Relaxed structures from a DFT study of Co at the Σ11 (332)[1-10] symmetric tilt grain boundary in fcc Cu

They can include metastable forms and reference structures, such as a clean host or a free molecule. Learned potentials proposed many of the starting structures, and made any amorphous part.

A periodic cell (CoCu247, net moment 1.9 μB), relaxed in r2SCAN with the first 40 atoms held:
248
Lattice="10.1135 0 0 5.0567 11.8591 0 0 0 24.1077" pbc="T T T"
Cu 1.264 0.145 0.593
Cu 3.793 0.145 0.593
Cu 6.321 0.145 0.593
Cu 8.849 0.145 0.593
Cu 2.528 2.314 0.646
Cu 5.057 2.314 0.646
Cu 7.585 2.314 0.646
Cu 10.113 2.314 0.646
Cu 3.793 4.415 1.07
Cu 6.321 4.415 1.07
Cu 8.849 4.415 1.07
Cu 11.377 4.415 1.07
Cu 5.057 6.715 1.414
Cu 7.585 6.715 1.414
Cu 10.113 6.715 1.414
Cu 12.641 6.715 1.414
Cu 6.321 8.959 1.498
Cu 8.849 8.959 1.498
Cu 11.377 8.959 1.498
Cu 13.906 8.959 1.498
Cu 3.793 3.03 22.609
Cu 6.321 3.03 22.609
Cu 8.849 3.03 22.609
Cu 11.377 3.03 22.609
Cu 2.528 0.786 22.694
Cu 5.057 0.786 22.694
Cu 7.585 0.786 22.694
Cu 10.113 0.786 22.694
Cu 6.321 10.344 23.037
Cu 8.849 10.344 23.037
Cu 11.377 10.344 23.037
Cu 13.906 10.344 23.037
Cu 3.793 6.074 23.515
Cu 6.321 6.074 23.515
Cu 8.849 6.074 23.515
Cu 11.377 6.074 23.515
Cu 5.057 8.244 23.462
Cu 7.585 8.244 23.462
Cu 10.113 8.244 23.462
Cu 12.641 8.244 23.462
Cu 5.057 10.946 2.363
Cu 7.585 10.946 2.364
Cu 10.113 10.946 2.364
Cu 12.642 10.946 2.364
Cu 1.264 1.305 2.698
Cu 3.793 1.305 2.698
Cu 6.321 1.305 2.699
Cu 8.849 1.305 2.698
Cu 2.528 3.448 2.985
Cu 5.056 3.448 2.985
Cu 7.584 3.448 2.985
Cu 10.113 3.448 2.985
Cu 3.792 5.65 3.296
Cu 6.321 5.65 3.296
Cu 8.849 5.649 3.296
Cu 11.377 5.649 3.296
Cu 5.056 7.883 3.576
Cu 7.585 7.882 3.577
Cu 10.113 7.882 3.577
Cu 12.641 7.883 3.577
Cu 6.32 9.935 4.185
Cu 8.848 9.935 4.186
Cu 11.376 9.935 4.186
Cu 13.905 9.935 4.185
Cu 2.527 0.226 4.617
Cu 5.055 0.226 4.618
Cu 7.583 0.226 4.617
Cu 10.112 0.226 4.615
Cu 1.262 2.407 4.921
Cu 3.791 2.407 4.921
Cu 6.319 2.407 4.921
Cu 8.847 2.407 4.921
Cu 2.528 4.59 5.21
Cu 5.056 4.59 5.21
Cu 7.584 4.59 5.21
Cu 10.113 4.589 5.21
Cu 3.792 6.784 5.516
Cu 6.321 6.784 5.516
Cu 8.849 6.784 5.516
Cu 11.378 6.784 5.517
Cu 5.056 8.895 6.024
Cu 7.585 8.896 6.025
Cu 10.113 8.895 6.025
Cu 12.641 8.895 6.025
Cu 6.32 11.004 6.537
Cu 8.849 11.004 6.539
Cu 11.377 11.004 6.539
Cu 13.905 11.004 6.537
Cu 2.529 1.339 6.846
Cu 5.057 1.339 6.847
Cu 7.585 1.338 6.847
Cu 10.113 1.338 6.844
Cu 3.794 3.521 7.135
Cu 6.323 3.521 7.135
Cu 8.85 3.521 7.134
Cu 11.38 3.522 7.134
Cu 2.53 5.703 7.436
Cu 5.058 5.702 7.436
Cu 7.586 5.702 7.436
Cu 10.114 5.703 7.435
Cu 3.793 7.855 7.861
Cu 6.321 7.855 7.861
Cu 8.849 7.855 7.862
Cu 11.377 7.855 7.863
Cu 5.055 9.903 8.48
Cu 7.584 9.904 8.48
Cu 10.112 9.903 8.482
Cu 12.641 9.904 8.481
Cu 1.264 0.277 8.759
Cu 3.791 0.279 8.761
Cu 6.32 0.279 8.761
Cu 8.848 0.277 8.759
Cu 2.528 2.482 9.073
Cu 5.058 2.481 9.071
Cu 7.588 2.481 9.073
Cu 10.115 2.48 9.07
Cu 3.793 4.626 9.355
Cu 6.319 4.626 9.355
Cu 8.849 4.627 9.357
Cu 11.378 4.627 9.356
Cu 5.055 6.847 9.684
Cu 7.581 6.848 9.683
Cu 10.111 6.845 9.684
Cu 12.642 6.849 9.683
Cu 3.789 8.826 10.567
Cu 6.318 8.826 10.567
Cu 8.846 8.826 10.567
Cu 11.374 8.825 10.568
Cu 5.054 11.07 10.643
Cu 7.583 11.072 10.643
Cu 10.111 11.072 10.643
Cu 12.639 11.072 10.643
Cu 1.268 1.515 10.987
Cu 3.797 1.518 10.988
Cu 6.322 1.517 10.988
Cu 8.851 1.514 10.988
Cu 2.53 3.62 11.407
Cu 5.057 3.621 11.406
Cu 7.583 3.62 11.407
Co 10.113 3.631 11.403
Cu 3.792 5.793 11.458
Cu 6.317 5.793 11.457
Cu 8.843 5.8 11.458
Cu 11.38 5.8 11.458
Cu 6.317 11.715 12.647
Cu 8.846 11.714 12.646
Cu 11.375 11.714 12.647
Cu 13.904 11.714 12.647
Cu 5.055 9.546 12.706
Cu 7.582 9.548 12.705
Cu 10.111 9.548 12.705
Cu 12.64 9.548 12.705
Cu 3.788 7.447 13.125
Cu 6.318 7.447 13.124
Cu 8.845 7.451 13.128
Cu 11.375 7.451 13.128
Cu 2.525 5.148 13.464
Cu 5.054 5.149 13.465
Cu 7.583 5.148 13.464
Cu 10.111 5.155 13.464
Cu 1.263 2.906 13.551
Cu 3.793 2.906 13.552
Cu 6.32 2.906 13.552
Cu 8.849 2.906 13.551
Cu 2.527 0.918 14.415
Cu 5.055 0.918 14.414
Cu 7.583 0.918 14.416
Cu 10.112 0.919 14.414
Cu 6.319 10.557 14.753
Cu 8.847 10.558 14.753
Cu 11.375 10.557 14.753
Cu 13.904 10.557 14.754
Cu 5.055 8.412 15.04
Cu 7.582 8.413 15.042
Cu 10.111 8.413 15.042
Cu 12.64 8.413 15.042
Cu 6.319 6.212 15.35
Cu 3.789 6.212 15.35
Cu 8.846 6.213 15.352
Cu 11.375 6.213 15.352
Cu 2.528 3.982 15.631
Cu 5.056 3.982 15.63
Cu 7.584 3.982 15.631
Cu 10.113 3.984 15.632
Cu 1.264 1.929 16.238
Cu 3.792 1.929 16.237
Cu 6.32 1.929 16.237
Cu 8.849 1.929 16.238
Cu 5.056 11.637 16.667
Cu 7.585 11.636 16.668
Cu 10.113 11.637 16.668
Cu 12.642 11.636 16.669
Cu 6.321 9.455 16.974
Cu 8.849 9.455 16.974
Cu 11.378 9.455 16.975
Cu 13.906 9.455 16.974
Cu 5.055 7.271 17.265
Cu 7.583 7.271 17.267
Cu 10.112 7.272 17.267
Cu 12.64 7.271 17.267
Cu 3.793 5.078 17.573
Cu 6.321 5.078 17.573
Cu 8.849 5.078 17.574
Cu 11.378 5.078 17.574
Cu 2.528 2.967 18.08
Cu 5.056 2.967 18.079
Cu 7.584 2.967 18.08
Cu 10.113 2.967 18.08
Cu 1.262 0.857 18.588
Cu 3.79 0.857 18.588
Cu 6.319 0.857 18.588
Cu 8.847 0.857 18.588
Cu 5.056 10.523 18.896
Cu 7.584 10.523 18.896
Cu 10.113 10.523 18.896
Cu 12.641 10.523 18.897
Cu 3.79 8.339 19.189
Cu 6.318 8.339 19.189
Cu 8.847 8.34 19.189
Cu 11.375 8.34 19.189
Cu 5.055 6.159 19.494
Cu 7.583 6.159 19.494
Cu 10.112 6.159 19.494
Cu 12.64 6.159 19.494
Cu 3.792 4.006 19.922
Cu 6.32 4.006 19.921
Cu 8.848 4.006 19.921
Cu 11.377 4.006 19.922
Cu 2.527 1.954 20.53
Cu 5.056 1.954 20.53
Cu 7.584 1.954 20.53
Cu 10.112 1.954 20.53
Cu 6.321 11.581 20.81
Cu 8.85 11.581 20.811
Cu 11.378 11.581 20.81
Cu 13.907 11.581 20.81
Cu 5.056 9.381 21.122
Cu 7.585 9.381 21.122
Cu 10.113 9.38 21.122
Cu 12.641 9.38 21.122
Cu 3.792 7.237 21.411
Cu 6.321 7.237 21.411
Cu 8.849 7.237 21.411
Cu 11.378 7.237 21.411
Cu 2.528 5.016 21.745
Cu 5.057 5.017 21.744
Cu 7.585 5.016 21.744
Cu 10.113 5.017 21.744

A slab (CoCu247, net moment 1.9 μB), relaxed in r2SCAN with the first 40 atoms held:
248
Lattice="10.1135 0 0 5.0567 11.8591 0 0 0 36.2" pbc="T T F"
Cu 3.795 3.041 16.538
Cu 6.323 3.041 16.538
Cu 8.852 3.041 16.538
Cu 11.379 3.041 16.538
Cu 2.531 0.816 16.65
Cu 5.059 0.816 16.65
Cu 7.587 0.816 16.65
Cu 10.115 0.816 16.65
Cu 6.323 10.397 17.02
Cu 8.852 10.397 17.02
Cu 11.379 10.397 17.02
Cu 13.908 10.397 17.02
Cu 3.795 6.149 17.54
Cu 6.323 6.149 17.54
Cu 8.852 6.149 17.54
Cu 11.379 6.149 17.54
Cu 5.059 8.313 17.496
Cu 7.587 8.313 17.496
Cu 10.115 8.313 17.496
Cu 12.644 8.313 17.496
Cu 1.266 0.22 18.663
Cu 3.795 0.22 18.663
Cu 6.323 0.22 18.663
Cu 8.852 0.22 18.663
Cu 2.531 2.384 18.707
Cu 5.059 2.384 18.707
Cu 7.587 2.384 18.707
Cu 10.115 2.384 18.707
Cu 3.795 4.467 19.183
Cu 6.323 4.467 19.183
Cu 8.852 4.467 19.183
Cu 11.379 4.467 19.183
Cu 5.059 6.745 19.553
Cu 7.587 6.745 19.553
Cu 10.115 6.745 19.553
Cu 12.644 6.745 19.553
Cu 6.323 8.971 19.665
Cu 8.852 8.971 19.665
Cu 11.379 8.971 19.665
Cu 13.908 8.971 19.665
Cu 6.32 11.563 6.495
Cu 8.848 11.563 6.495
Cu 11.376 11.563 6.495
Cu 13.905 11.563 6.495
Cu 5.056 9.448 6.796
Cu 7.584 9.448 6.796
Cu 10.112 9.448 6.796
Cu 12.641 9.448 6.796
Cu 3.792 7.311 7.147
Cu 6.32 7.311 7.147
Cu 8.849 7.311 7.147
Cu 11.377 7.311 7.147
Cu 2.527 5.165 7.499
Cu 5.056 5.165 7.499
Cu 7.584 5.165 7.499
Cu 10.113 5.165 7.499
Cu 3.792 3.021 7.85
Cu 6.321 3.021 7.85
Cu 8.849 3.021 7.85
Cu 11.377 3.021 7.85
Cu 2.528 0.906 8.238
Cu 5.056 0.906 8.238
Cu 7.585 0.906 8.238
Cu 10.113 0.906 8.238
Cu 6.321 10.575 8.7
Cu 8.85 10.575 8.7
Cu 11.378 10.575 8.7
Cu 13.906 10.575 8.7
Cu 5.058 8.391 9.038
Cu 7.586 8.391 9.038
Cu 10.114 8.391 9.038
Cu 12.643 8.391 9.038
Cu 3.793 6.219 9.392
Cu 6.321 6.219 9.392
Cu 8.85 6.219 9.392
Cu 11.378 6.219 9.392
Cu 2.53 4.052 9.755
Cu 5.058 4.052 9.755
Cu 7.587 4.052 9.755
Cu 10.115 4.052 9.755
Cu 1.266 1.911 10.167
Cu 3.795 1.911 10.167
Cu 6.323 1.911 10.167
Cu 8.852 1.911 10.167
Cu 5.06 11.649 10.591
Cu 7.589 11.649 10.591
Cu 10.117 11.649 10.591
Cu 12.645 11.649 10.591
Cu 6.324 9.474 10.936
Cu 8.853 9.474 10.936
Cu 11.381 9.474 10.936
Cu 13.91 9.474 10.936
Cu 5.06 7.298 11.287
Cu 7.589 7.298 11.287
Cu 10.117 7.298 11.287
Cu 12.645 7.298 11.287
Cu 3.796 5.125 11.654
Cu 6.324 5.125 11.654
Cu 8.853 5.125 11.654
Cu 11.381 5.125 11.654
Cu 2.53 2.976 12.062
Cu 5.059 2.976 12.062
Cu 7.587 2.976 12.062
Cu 10.115 2.976 12.062
Cu 1.265 0.861 12.523
Cu 3.793 0.861 12.523
Cu 6.321 0.861 12.523
Cu 8.85 0.861 12.523
Cu 5.057 10.546 12.851
Cu 7.585 10.546 12.851
Cu 10.114 10.546 12.851
Cu 12.642 10.546 12.851
Cu 3.792 8.378 13.187
Cu 6.32 8.378 13.187
Cu 8.849 8.378 13.187
Cu 11.377 8.378 13.187
Cu 5.057 6.207 13.545
Cu 7.585 6.207 13.546
Cu 10.113 6.207 13.545
Cu 12.641 6.207 13.545
Cu 3.793 4.03 13.945
Cu 6.322 4.03 13.945
Cu 8.85 4.03 13.945
Cu 11.379 4.03 13.945
Cu 2.53 1.956 14.467
Cu 5.058 1.956 14.467
Cu 7.586 1.956 14.467
Cu 10.115 1.956 14.467
Cu 6.323 11.606 14.767
Cu 8.851 11.606 14.767
Cu 11.379 11.605 14.766
Cu 13.908 11.606 14.767
Cu 5.058 9.427 15.109
Cu 7.587 9.427 15.109
Cu 10.115 9.427 15.109
Cu 12.644 9.428 15.109
Cu 3.795 7.3 15.439
Cu 6.324 7.3 15.439
Cu 8.852 7.3 15.439
Cu 11.38 7.301 15.44
Cu 2.53 5.069 15.776
Cu 5.059 5.069 15.775
Cu 7.587 5.069 15.776
Cu 10.116 5.069 15.775
Cu 5.059 10.999 20.428
Cu 7.587 10.999 20.427
Cu 10.116 10.999 20.427
Cu 12.644 10.998 20.427
Cu 1.267 1.371 20.763
Cu 3.795 1.371 20.764
Cu 6.324 1.371 20.764
Cu 8.852 1.371 20.764
Cu 2.53 3.498 21.094
Cu 5.059 3.498 21.094
Cu 7.587 3.498 21.094
Cu 10.115 3.498 21.094
Cu 3.795 5.676 21.436
Cu 6.323 5.676 21.437
Cu 8.851 5.676 21.436
Cu 11.38 5.676 21.437
Cu 5.058 7.886 21.735
Cu 7.587 7.886 21.735
Cu 10.115 7.886 21.735
Cu 12.643 7.886 21.735
Cu 6.322 9.959 22.258
Cu 8.851 9.96 22.258
Cu 11.379 9.959 22.257
Cu 13.907 9.96 22.258
Cu 2.529 0.278 22.657
Cu 5.057 0.278 22.658
Cu 7.585 0.278 22.657
Cu 10.113 0.278 22.657
Cu 1.264 2.449 23.016
Cu 3.792 2.449 23.017
Cu 6.32 2.449 23.016
Cu 8.849 2.449 23.017
Cu 2.529 4.617 23.352
Cu 5.057 4.617 23.353
Cu 7.586 4.617 23.353
Cu 10.114 4.617 23.352
Cu 3.793 6.791 23.68
Cu 6.322 6.79 23.68
Cu 8.85 6.791 23.68
Cu 11.378 6.791 23.679
Cu 5.059 8.905 24.14
Cu 7.588 8.905 24.14
Cu 10.116 8.905 24.141
Cu 12.644 8.905 24.141
Cu 6.325 11.055 24.547
Cu 8.853 11.055 24.548
Cu 11.382 11.055 24.549
Cu 13.91 11.055 24.548
Cu 2.532 1.368 24.916
Cu 5.06 1.369 24.916
Cu 7.589 1.369 24.916
Cu 10.117 1.369 24.916
Cu 3.794 3.545 25.27
Cu 6.325 3.544 25.267
Cu 8.855 3.545 25.269
Cu 11.382 3.546 25.27
Cu 2.531 5.719 25.614
Cu 5.061 5.72 25.612
Cu 7.589 5.72 25.612
Cu 10.118 5.719 25.614
Cu 3.796 7.841 26.036
Cu 6.324 7.841 26.035
Cu 8.852 7.841 26.036
Cu 11.38 7.838 26.038
Cu 5.059 9.982 26.447
Cu 7.587 9.982 26.447
Cu 10.116 9.982 26.447
Cu 12.643 9.982 26.447
Cu 1.265 0.288 26.809
Cu 3.794 0.289 26.81
Cu 6.322 0.29 26.81
Cu 8.85 0.289 26.81
Cu 2.53 2.46 27.167
Cu 5.059 2.461 27.165
Cu 7.586 2.461 27.165
Cu 10.115 2.46 27.167
Cu 3.796 4.645 27.503
Cu 6.322 4.645 27.502
Cu 8.848 4.645 27.503
Co 11.379 4.648 27.53
Cu 5.059 6.838 27.965
Cu 7.584 6.838 27.965
Cu 10.113 6.839 27.969
Cu 12.643 6.839 27.969
Cu 6.321 8.952 28.354
Cu 8.848 8.953 28.352
Cu 11.378 8.955 28.353
Cu 13.907 8.953 28.352
Cu 5.058 11.096 28.704
Cu 7.584 11.096 28.704
Cu 10.113 11.094 28.704
Cu 12.642 11.094 28.704
Cu 1.264 1.381 29.054
Cu 3.795 1.379 29.058
Cu 6.321 1.38 29.058
Cu 8.847 1.379 29.058
Cu 2.532 3.516 29.414
Cu 5.059 3.515 29.409
Cu 7.582 3.516 29.409
Cu 10.11 3.516 29.414
Cu 3.796 5.631 29.705
Cu 6.321 5.633 29.707
Cu 8.845 5.631 29.705
Cu 11.377 5.639 29.726

A slab (CoCu247, net moment 1.9 μB), relaxed in r2SCAN with the first 40 atoms held:
248
Lattice="10.1135 0 0 5.0567 11.8591 0 0 0 36.2" pbc="T T F"
Cu 3.795 3.041 16.538
Cu 6.323 3.041 16.538
Cu 8.852 3.041 16.538
Cu 11.379 3.041 16.538
Cu 2.531 0.816 16.65
Cu 5.059 0.816 16.65
Cu 7.587 0.816 16.65
Cu 10.115 0.816 16.65
Cu 6.323 10.397 17.02
Cu 8.852 10.397 17.02
Cu 11.379 10.397 17.02
Cu 13.908 10.397 17.02
Cu 3.795 6.149 17.54
Cu 6.323 6.149 17.54
Cu 8.852 6.149 17.54
Cu 11.379 6.149 17.54
Cu 5.059 8.313 17.496
Cu 7.587 8.313 17.496
Cu 10.115 8.313 17.496
Cu 12.644 8.313 17.496
Cu 1.266 0.22 18.663
Cu 3.795 0.22 18.663
Cu 6.323 0.22 18.663
Cu 8.852 0.22 18.663
Cu 2.531 2.384 18.707
Cu 5.059 2.384 18.707
Cu 7.587 2.384 18.707
Cu 10.115 2.384 18.707
Cu 3.795 4.467 19.183
Cu 6.323 4.467 19.183
Cu 8.852 4.467 19.183
Cu 11.379 4.467 19.183
Cu 5.059 6.745 19.553
Cu 7.587 6.745 19.553
Cu 10.115 6.745 19.553
Cu 12.644 6.745 19.553
Cu 6.323 8.971 19.665
Cu 8.852 8.971 19.665
Cu 11.379 8.971 19.665
Cu 13.908 8.971 19.665
Cu 6.32 11.563 6.495
Cu 8.848 11.563 6.495
Cu 11.377 11.563 6.495
Cu 13.905 11.563 6.495
Cu 5.056 9.448 6.796
Cu 7.584 9.448 6.796
Cu 10.113 9.448 6.796
Cu 12.641 9.448 6.796
Cu 3.792 7.311 7.147
Cu 6.32 7.311 7.147
Cu 8.849 7.311 7.147
Cu 11.377 7.311 7.147
Cu 2.528 5.165 7.499
Cu 5.056 5.165 7.499
Cu 7.584 5.165 7.499
Cu 10.113 5.165 7.499
Cu 3.792 3.021 7.85
Cu 6.321 3.021 7.85
Cu 8.849 3.021 7.85
Cu 11.378 3.021 7.85
Cu 2.528 0.906 8.238
Cu 5.056 0.906 8.238
Cu 7.585 0.906 8.238
Cu 10.113 0.906 8.238
Cu 6.322 10.574 8.7
Cu 8.85 10.574 8.7
Cu 11.378 10.574 8.7
Cu 13.907 10.574 8.7
Cu 5.058 8.391 9.038
Cu 7.586 8.391 9.038
Cu 10.115 8.391 9.038
Cu 12.643 8.391 9.038
Cu 3.793 6.219 9.393
Cu 6.322 6.219 9.392
Cu 8.85 6.219 9.393
Cu 11.378 6.219 9.393
Cu 2.53 4.052 9.755
Cu 5.059 4.052 9.755
Cu 7.587 4.052 9.755
Cu 10.115 4.052 9.755
Cu 1.267 1.911 10.167
Cu 3.795 1.911 10.167
Cu 6.323 1.911 10.167
Cu 8.852 1.911 10.167
Cu 5.06 11.649 10.591
Cu 7.589 11.649 10.591
Cu 10.117 11.649 10.59
Cu 12.645 11.649 10.591
Cu 6.325 9.474 10.936
Cu 8.853 9.474 10.936
Cu 11.381 9.474 10.936
Cu 13.91 9.474 10.936
Cu 5.06 7.298 11.287
Cu 7.589 7.298 11.287
Cu 10.117 7.298 11.287
Cu 12.645 7.298 11.287
Cu 3.796 5.125 11.654
Cu 6.325 5.125 11.654
Cu 8.853 5.125 11.654
Cu 11.381 5.125 11.654
Cu 2.53 2.976 12.062
Cu 5.059 2.976 12.062
Cu 7.587 2.976 12.062
Cu 10.115 2.975 12.062
Cu 1.265 0.861 12.523
Cu 3.793 0.861 12.523
Cu 6.322 0.861 12.523
Cu 8.85 0.861 12.523
Cu 5.057 10.546 12.85
Cu 7.585 10.546 12.851
Cu 10.114 10.546 12.851
Cu 12.642 10.546 12.851
Cu 3.792 8.378 13.187
Cu 6.32 8.378 13.187
Cu 8.849 8.378 13.187
Cu 11.377 8.378 13.187
Cu 5.057 6.207 13.545
Cu 7.585 6.207 13.546
Cu 10.113 6.207 13.545
Cu 12.642 6.207 13.546
Cu 3.793 4.029 13.945
Cu 6.322 4.029 13.945
Cu 8.85 4.03 13.945
Cu 11.379 4.03 13.945
Cu 2.53 1.956 14.467
Cu 5.058 1.956 14.467
Cu 7.586 1.956 14.467
Cu 10.115 1.956 14.467
Cu 6.323 11.605 14.767
Cu 8.851 11.605 14.767
Cu 11.38 11.605 14.767
Cu 13.908 11.605 14.767
Cu 5.059 9.428 15.109
Cu 7.587 9.427 15.109
Cu 10.115 9.427 15.109
Cu 12.644 9.427 15.11
Cu 3.795 7.301 15.44
Cu 6.324 7.3 15.439
Cu 8.852 7.3 15.439
Cu 11.38 7.3 15.439
Cu 2.531 5.068 15.776
Cu 5.059 5.069 15.775
Cu 7.588 5.068 15.776
Cu 10.116 5.069 15.775
Cu 5.059 10.998 20.426
Cu 7.588 10.998 20.427
Cu 10.116 10.999 20.428
Cu 12.644 10.998 20.427
Cu 1.266 1.371 20.764
Cu 3.795 1.371 20.764
Cu 6.323 1.371 20.764
Cu 8.851 1.371 20.764
Cu 2.53 3.498 21.093
Cu 5.058 3.498 21.094
Cu 7.586 3.498 21.094
Cu 10.115 3.498 21.094
Cu 3.794 5.676 21.436
Cu 6.322 5.676 21.436
Cu 8.851 5.676 21.436
Cu 11.379 5.676 21.436
Cu 5.058 7.886 21.735
Cu 7.587 7.885 21.736
Cu 10.114 7.885 21.735
Cu 12.642 7.885 21.736
Cu 6.322 9.959 22.257
Cu 8.85 9.959 22.258
Cu 11.378 9.959 22.258
Cu 13.906 9.959 22.257
Cu 2.528 0.277 22.658
Cu 5.056 0.278 22.658
Cu 7.584 0.277 22.658
Cu 10.113 0.277 22.656
Cu 1.264 2.448 23.015
Cu 3.791 2.448 23.016
Cu 6.32 2.448 23.016
Cu 8.848 2.448 23.015
Cu 2.528 4.617 23.352
Cu 5.056 4.617 23.352
Cu 7.584 4.617 23.351
Cu 10.113 4.617 23.352
Cu 3.792 6.791 23.679
Cu 6.321 6.791 23.679
Cu 8.85 6.79 23.681
Cu 11.377 6.79 23.681
Cu 5.058 8.905 24.139
Cu 7.587 8.905 24.14
Cu 10.115 8.905 24.141
Cu 12.643 8.905 24.14
Cu 6.324 11.054 24.548
Cu 8.852 11.055 24.549
Cu 11.38 11.055 24.549
Cu 13.908 11.054 24.547
Cu 2.53 1.369 24.918
Cu 5.06 1.368 24.916
Cu 7.589 1.368 24.918
Cu 10.116 1.368 24.914
Cu 3.796 3.545 25.266
Cu 6.323 3.545 25.266
Cu 8.851 3.543 25.268
Cu 11.38 3.543 25.268
Cu 2.531 5.72 25.611
Cu 5.059 5.721 25.61
Cu 7.587 5.72 25.611
Cu 10.116 5.716 25.615
Cu 3.793 7.84 26.035
Cu 6.323 7.84 26.035
Cu 8.851 7.839 26.036
Cu 11.378 7.839 26.036
Cu 5.057 9.98 26.446
Cu 7.587 9.98 26.448
Cu 10.114 9.981 26.449
Cu 12.642 9.98 26.448
Cu 1.265 0.287 26.811
Cu 3.793 0.289 26.811
Cu 6.319 0.289 26.811
Cu 8.848 0.287 26.81
Cu 2.531 2.462 27.166
Cu 5.057 2.462 27.164
Cu 7.581 2.462 27.166
Co 10.113 2.458 27.177
Cu 3.793 4.648 27.501
Cu 6.318 4.648 27.501
Cu 8.847 4.647 27.506
Cu 11.378 4.648 27.506
Cu 5.055 6.838 27.965
Cu 7.583 6.837 27.964
Cu 10.112 6.838 27.966
Cu 12.641 6.837 27.965
Cu 6.319 8.952 28.353
Cu 8.848 8.951 28.354
Cu 11.377 8.95 28.354
Cu 13.906 8.952 28.353
Cu 5.055 11.096 28.701
Cu 7.585 11.094 28.706
Cu 10.112 11.095 28.706
Cu 12.638 11.094 28.706
Cu 1.266 1.382 29.059
Cu 3.793 1.382 29.058
Cu 6.317 1.382 29.059
Cu 8.844 1.382 29.06
Cu 2.527 3.523 29.404
Cu 5.055 3.521 29.406
Cu 7.583 3.523 29.404
Cu 10.111 3.526 29.415
Cu 3.791 5.636 29.709
Cu 6.318 5.636 29.709
Cu 8.846 5.641 29.713
Cu 11.376 5.642 29.713
